Relaxed structures: Pm-3m LaPd3(111) on P63/mmc Zr(0001)

4 cells of LaPd3(111) on 13 of Zr(0001), with [01-1] along [7-5-20]; the film is strained by −1.4% and −1.4% in the plane and +1.5% along its normal. The learned potential PET-MAD placed the film on the substrate, for up to three pairs of terminations. DFT then relaxed up to 6 Å on each side of the interface, with the rest of the substrate held and the rest of the film rigid, and the same atoms of each slab alone.

The interface (20 La, 60 Pd and 65 Zr atoms), relaxed in r2SCAN+rVV10:
145
Lattice="-3.2363 11.2109 0 -8.0908 -8.4082 0 0 0 35.84" pbc="T T F"
Zr -8.102 -4.672 6.562
Zr -4.866 -4.672 6.562
Zr -9.72 -1.869 6.562
Zr -6.484 -1.869 6.562
Zr -3.248 -1.869 6.562
Zr -8.102 0.934 6.562
Zr -4.866 0.934 6.562
Zr -1.63 0.934 6.562
Zr -9.72 3.737 6.562
Zr -6.484 3.737 6.562
Zr -3.248 3.737 6.562
Zr -4.866 6.539 6.562
Zr -3.248 9.342 6.562
Zr -8.09 -6.542 8.988
Zr -6.472 -3.739 8.988
Zr -8.09 -0.936 8.988
Zr -4.854 -0.936 8.988
Zr -1.617 -0.936 8.988
Zr -9.708 1.866 8.988
Zr -6.472 1.866 8.988
Zr -3.236 1.866 8.988
Zr -8.09 4.669 8.988
Zr -4.854 4.669 8.988
Zr -1.617 4.669 8.988
Zr -6.472 7.472 8.988
Zr -3.236 7.472 8.988
Zr -8.091 -4.671 11.596
Zr -4.854 -4.671 11.596
Zr -9.709 -1.869 11.596
Zr -6.473 -1.869 11.596
Zr -3.236 -1.869 11.596
Zr -8.091 0.934 11.596
Zr -4.854 0.934 11.596
Zr -1.618 0.934 11.596
Zr -9.709 3.737 11.596
Zr -6.473 3.737 11.596
Zr -3.236 3.737 11.596
Zr -4.854 6.54 11.596
Zr -3.236 9.342 11.596
Zr -1.634 4.674 14.127
Zr -8.159 -6.554 14.155
Zr -6.44 -3.742 14.239
Zr -8.066 -0.973 14.158
Zr -4.912 -0.895 14.2
Zr -1.585 -0.919 14.201
Zr -9.731 1.841 14.167
Zr -3.276 1.833 14.234
Zr -6.461 1.89 14.165
Zr -8.132 4.7 14.17
Zr -4.848 4.729 14.151
Zr -6.503 7.425 14.198
Zr -3.267 7.523 14.237
Zr -3.253 -1.864 16.49
Zr -8.124 -4.682 16.596
Zr -9.707 -1.881 16.596
Zr -8.107 0.937 16.593
Zr -9.707 3.733 16.604
Zr -6.478 3.751 16.594
Zr -3.254 3.755 16.598
Zr -4.804 -4.759 16.846
Zr -6.471 -1.947 16.764
Zr -4.984 0.941 16.837
Zr -1.705 0.959 16.761
Zr -4.805 6.601 16.757
Zr -3.202 9.444 16.851
Pd -8.14 -3.165 18.92
Pd -1.944 2.971 18.923
Pd -2.947 5.741 18.913
Pd -6.913 1.693 19.024
Pd -9.661 2.298 19.029
Pd -7.774 4.374 19.015
Pd -5.488 -3.747 19.247
Pd -6.063 -1.005 19.209
Pd -1.099 0.09 19.2
Pd -3.761 0.95 19.228
Pd -5.855 6.447 19.199
Pd -3.778 8.329 19.236
La -7.283 -6.067 19.487
La -3.262 -1.9 19.53
La -8.96 -0.465 19.489
La -4.878 3.671 19.486
La -5.674 0.473 21.748
La -1.64 4.644 21.68
Pd -4.472 5.361 21.748
La -7.335 6.032 21.747
La -3.234 10.225 21.748
Pd -6.914 -4.445 21.785
Pd -4.897 -2.347 21.797
Pd -7.696 -1.666 21.75
Pd -2.828 -0.251 21.795
Pd -8.502 1.157 21.767
Pd -0.84 1.83 21.753
Pd -3.634 2.546 21.779
Pd -6.508 3.247 21.766
Pd -9.322 3.926 21.758
Pd -2.459 7.424 21.785
Pd -5.287 8.12 21.794
Pd -7.709 -7.737 24.214
Pd -5.686 -5.635 24.214
Pd -8.518 -4.935 24.214
Pd -3.663 -3.533 24.214
La -6.495 -2.833 24.214
Pd -9.327 -2.132 24.214
Pd -1.641 -1.431 24.214
Pd -4.473 -0.731 24.214
Pd -7.304 -0.03 24.214
Pd -10.136 0.671 24.214
La -2.45 1.371 24.214
Pd -5.282 2.072 24.214
La -8.113 2.773 24.214
Pd -3.259 4.174 24.214
Pd -6.091 4.875 24.214
La -4.068 6.977 24.214
La -7.305 -6.099 26.636
La -3.26 -1.895 26.636
La -8.923 -0.494 26.636
La -4.878 3.71 26.636
Pd -5.261 -4.021 26.666
Pd -8.147 -3.308 26.667
Pd -6.087 -1.162 26.667
Pd -1.216 0.184 26.666
Pd -4.101 0.896 26.667
Pd -6.879 1.585 26.666
Pd -9.765 2.298 26.667
Pd -2.041 3.042 26.667
Pd -7.705 4.444 26.667
Pd -2.834 5.789 26.666
Pd -5.72 6.502 26.667
Pd -3.659 8.648 26.667
Pd -6.902 -4.449 28.996
Pd -4.897 -2.369 28.992
Pd -7.703 -1.67 28.992
Pd -2.856 -0.245 28.996
Pd -8.52 1.157 28.996
Pd -0.852 1.835 28.992
Pd -3.658 2.534 28.992
Pd -6.515 3.236 28.992
Pd -9.321 3.936 28.992
Pd -4.474 5.361 28.996
Pd -2.47 7.44 28.992
Pd -5.276 8.14 28.992
La -5.698 0.441 29.283
La -1.653 4.645 29.283
La -7.316 6.046 29.283
La -3.271 10.251 29.283

The strained slab of Pm-3m LaPd3(111) alone (20 La and 60 Pd atoms), relaxed in r2SCAN+rVV10:
80
Lattice="-3.2363 11.2109 0 -8.0908 -8.4082 0 0 0 24" pbc="T T F"
La -7.307 -6.096 6.92
La -3.262 -1.892 6.92
La -8.925 -0.49 6.92
La -4.879 3.714 6.92
Pd -5.302 -3.981 7.228
Pd -8.088 -3.29 7.228
Pd -6.098 -1.225 7.23
Pd -1.256 0.223 7.228
Pd -4.042 0.914 7.228
Pd -6.92 1.625 7.228
Pd -9.705 2.315 7.228
Pd -2.052 2.979 7.23
Pd -7.716 4.38 7.23
Pd -2.874 5.829 7.229
Pd -5.66 6.52 7.228
Pd -3.67 8.584 7.23
Pd -6.905 -4.489 9.556
Pd -4.851 -2.359 9.555
Pd -7.729 -1.647 9.555
Pd -2.86 -0.284 9.556
La -5.687 0.435 9.579
Pd -8.523 1.117 9.556
Pd -0.806 1.845 9.555
Pd -3.684 2.557 9.555
Pd -6.469 3.246 9.555
Pd -9.348 3.959 9.555
La -1.641 4.639 9.58
Pd -4.478 5.321 9.556
La -7.305 6.04 9.58
Pd -2.424 7.45 9.555
Pd -5.302 8.163 9.555
La -3.26 10.244 9.58
Pd -7.709 -7.738 12.002
Pd -5.686 -5.636 12.002
Pd -8.518 -4.935 12.002
Pd -3.663 -3.534 12.002
La -6.495 -2.833 12.002
Pd -9.327 -2.132 12.002
Pd -1.641 -1.432 12.002
Pd -4.473 -0.731 12.002
Pd -7.304 -0.03 12.002
Pd -10.136 0.67 12.002
La -2.45 1.371 12.002
Pd -5.282 2.072 12.002
La -8.113 2.773 12.002
Pd -3.259 4.174 12.002
Pd -6.091 4.875 12.002
La -4.068 6.977 12.002
La -7.305 -6.1 14.424
La -3.26 -1.896 14.424
La -8.923 -0.494 14.424
La -4.878 3.71 14.424
Pd -5.261 -4.021 14.454
Pd -8.147 -3.308 14.455
Pd -6.087 -1.162 14.455
Pd -1.216 0.183 14.454
Pd -4.101 0.896 14.455
Pd -6.879 1.585 14.454
Pd -9.765 2.297 14.455
Pd -2.041 3.042 14.455
Pd -7.705 4.443 14.455
Pd -2.834 5.789 14.454
Pd -5.719 6.502 14.455
Pd -3.659 8.648 14.455
Pd -6.901 -4.449 16.784
Pd -4.897 -2.37 16.779
Pd -7.703 -1.67 16.78
Pd -2.856 -0.245 16.784
Pd -8.52 1.156 16.784
Pd -0.852 1.834 16.779
Pd -3.657 2.534 16.78
Pd -6.515 3.236 16.779
Pd -9.321 3.935 16.78
Pd -4.474 5.361 16.784
Pd -2.47 7.44 16.779
Pd -5.276 8.139 16.78
La -5.698 0.441 17.071
La -1.652 4.645 17.071
La -7.316 6.046 17.071
La -3.271 10.25 17.071
